Relaxed structures: R-3m KLaO2(0001) on P-3m1 HfS2(0001)

2 cells of KLaO2(0001) on 2 of HfS2(0001), with [11-20] along [11-20]; the film is strained by −2.0% and −2.0% in the plane and +1.4% along its normal. The learned potential PET-MAD placed the film on the substrate, for up to three pairs of terminations. DFT then relaxed up to 6 Å on each side of the interface, with the rest of the substrate held and the rest of the film rigid, and the same atoms of each slab alone.

The interface (8 Hf, 6 K, 6 La, 12 O and 16 S atoms), relaxed in r2SCAN+rVV10:
48
Lattice="3.6298 0 0 0 6.287 0 0 0 56" pbc="T T F"
S 1.813 1.04 7.323
S 3.628 4.183 7.323
Hf 1.81 3.13 8.759
Hf 3.624 6.273 8.759
S 3.626 2.088 10.194
S 1.812 5.232 10.194
S 1.815 1.048 13.205
S 0 4.191 13.205
Hf 0 0 14.64
Hf 1.815 3.143 14.64
S 0 2.096 16.076
S 1.815 5.239 16.076
S 1.815 1.048 19.09
S 0 4.191 19.09
Hf 0 0 20.526
Hf 1.815 3.143 20.526
S 0 2.096 21.962
S 1.815 5.239 21.962
S 1.813 1.048 24.931
S 3.628 4.198 24.935
Hf 3.627 0.015 26.358
Hf 1.813 3.149 26.359
S 3.628 2.104 27.826
S 1.812 5.255 27.829
K 3.624 4.222 30.423
O 1.806 5.333 32.118
O 3.621 2.426 32.306
La 3.621 0.243 33.211
La 1.806 3.375 33.51
O 1.806 1.208 34.57
O 3.621 4.49 34.677
K 3.62 2.335 36.496
K 1.805 5.479 36.496
O 3.619 0.239 38.389
O 1.804 3.382 38.389
La 1.804 1.288 39.622
La 3.619 4.431 39.622
O 3.62 2.336 40.856
O 1.805 5.48 40.856
K 3.62 0.24 42.748
K 1.805 3.383 42.748
O 3.62 4.381 44.576
O 1.806 1.358 44.664
La 1.804 5.49 45.738
La 3.618 2.329 46.004
O 3.624 0.172 46.966
O 1.805 3.509 47.161
K 3.622 4.626 48.742

The strained slab of R-3m KLaO2(0001) alone (6 K, 6 La and 12 O atoms), relaxed in r2SCAN+rVV10:
24
Lattice="3.6298 0 0 0 6.287 0 0 0 32" pbc="T T F"
K 3.618 4.224 6.909
O 1.803 5.326 8.415
O 3.618 2.418 8.644
La 3.617 0.249 9.599
La 1.803 3.374 9.893
O 1.803 1.203 10.926
O 3.618 4.499 11.033
K 3.618 2.337 12.874
K 1.803 5.481 12.874
O 3.617 0.241 14.768
O 1.802 3.384 14.768
La 1.802 1.29 16.001
La 3.617 4.433 16.001
O 3.618 2.338 17.234
O 1.803 5.482 17.234
K 3.618 0.241 19.127
K 1.803 3.385 19.127
O 1.804 1.36 21.042
O 3.617 4.383 20.954
La 1.802 5.492 22.117
La 3.616 2.331 22.382
O 3.621 0.174 23.344
O 1.803 3.511 23.54
K 3.619 4.628 25.121
